Relaxed structures: KTa0.5Nb0.5O3/AgNbO3 on KTa0.5Nb0.5O3(001)

Each layer is strained to the substrate's lattice, and an alloy is one ordered cell. In a superlattice, the layers' middles were held while the interfaces relaxed.

A superlattice of the two layers (Ag11K13Nb18O72Ta6), relaxed in r2SCAN:
120
Lattice="5.647 0 0 0 5.647 0 0 0 47.3343" pbc="T T T"
Nb 5.518 5.62 0.006
O 4.269 1.383 0.08
O 4.24 4.201 0.08
Ag 2.813 0.108 1.932
Ag 5.574 2.947 1.921
O 2.622 2.726 1.966
O 0.255 5.571 1.954
O 4.51 1.677 3.684
O 3.983 4.504 3.671
Nb 0.04 0.246 3.894
Nb 2.803 3.071 3.897
O 1.623 1.226 4.12
O 1.218 4.046 4.104
O 5.291 0.004 5.828
O 3.193 2.835 5.831
Ag 2.846 0.052 5.875
Ag 5.637 2.877 5.873
O 1.411 1.412 7.507
O 1.412 4.236 7.507
Nb 0 0 7.774
Nb 2.823 2.824 7.774
O 4.235 1.411 8.041
O 4.236 4.235 8.041
O 0.389 0 9.717
O 2.434 2.823 9.717
Ag 5.626 2.823 9.717
Ag 2.845 5.646 9.717
O 4.235 1.411 11.394
O 4.236 4.235 11.394
Nb 0 0 11.661
Nb 2.824 2.824 11.661
O 1.411 1.412 11.927
O 1.412 4.236 11.927
Ag 2.802 0.001 13.604
O 5.258 0 13.604
Ag 0.021 2.824 13.604
O 3.213 2.824 13.604
O 1.265 1.574 15.286
O 1.556 4.394 15.333
Nb 0.193 0.04 15.506
Nb 3.039 2.804 15.585
O 4.065 1.241 15.765
O 4.406 4.078 15.818
O 0.281 0.128 17.487
Ag 0.002 2.816 17.528
O 2.513 2.819 17.484
Ag 2.809 5.628 17.483
O 4.048 1.27 19.305
O 4.361 4.122 19.281
Nb 5.453 0.011 19.406
Nb 2.593 2.875 19.463
O 1.548 4.423 19.501
O 1.207 1.626 19.671
K 2.74 0.052 21.435
Ag 5.5 2.82 21.43
O 2.995 2.875 21.413
O 5.542 5.604 21.397
O 1.406 1.439 23.334
Ta 5.522 0.014 23.379
O 4.236 1.421 23.417
Nb 2.705 2.848 23.39
O 1.414 4.254 23.362
O 4.231 4.26 23.454
O 0.033 0.02 25.378
K 2.764 0.015 25.384
O 2.804 2.826 25.376
K 5.589 2.834 25.377
Nb 5.548 0.009 27.367
O 1.429 1.422 27.385
O 4.249 1.421 27.366
Ta 2.725 2.831 27.377
O 1.428 4.241 27.379
O 4.249 4.243 27.36
K 2.798 0.004 29.372
O 5.646 0.003 29.368
O 2.836 2.829 29.364
K 5.623 2.828 29.372
Ta 0 0 31.361
O 1.411 1.411 31.361
O 4.236 1.411 31.361
Nb 2.823 2.824 31.361
O 1.411 4.236 31.361
O 4.236 4.236 31.361
O 0 0 33.356
K 2.823 0 33.358
K 0 2.824 33.358
O 2.823 2.824 33.359
Nb 0 0 35.354
O 1.413 1.413 35.354
O 4.234 1.413 35.354
Ta 2.823 2.824 35.354
O 1.413 4.234 35.354
O 4.234 4.234 35.354
O 2.823 2.823 37.349
O 0 0 37.353
K 2.823 0 37.351
K 0 2.823 37.351
Ta 5.634 0.066 39.348
O 1.41 1.376 39.346
O 1.408 4.2 39.345
O 4.236 4.202 39.349
O 4.233 1.374 39.351
Nb 2.81 2.893 39.35
K 2.79 0.003 41.343
O 2.82 2.8 41.346
K 5.62 2.823 41.342
O 0.011 5.616 41.342
O 4.249 1.384 43.319
Ta 2.728 2.802 43.344
O 4.247 4.208 43.322
Nb 5.542 5.625 43.338
O 1.424 1.387 43.357
O 1.426 4.206 43.359
O 2.887 2.786 45.325
K 5.582 2.793 45.335
K 2.765 5.614 45.327
O 5.595 5.61 45.344
O 1.437 1.355 47.224
O 1.418 4.181 47.231
Nb 2.66 2.791 47.324
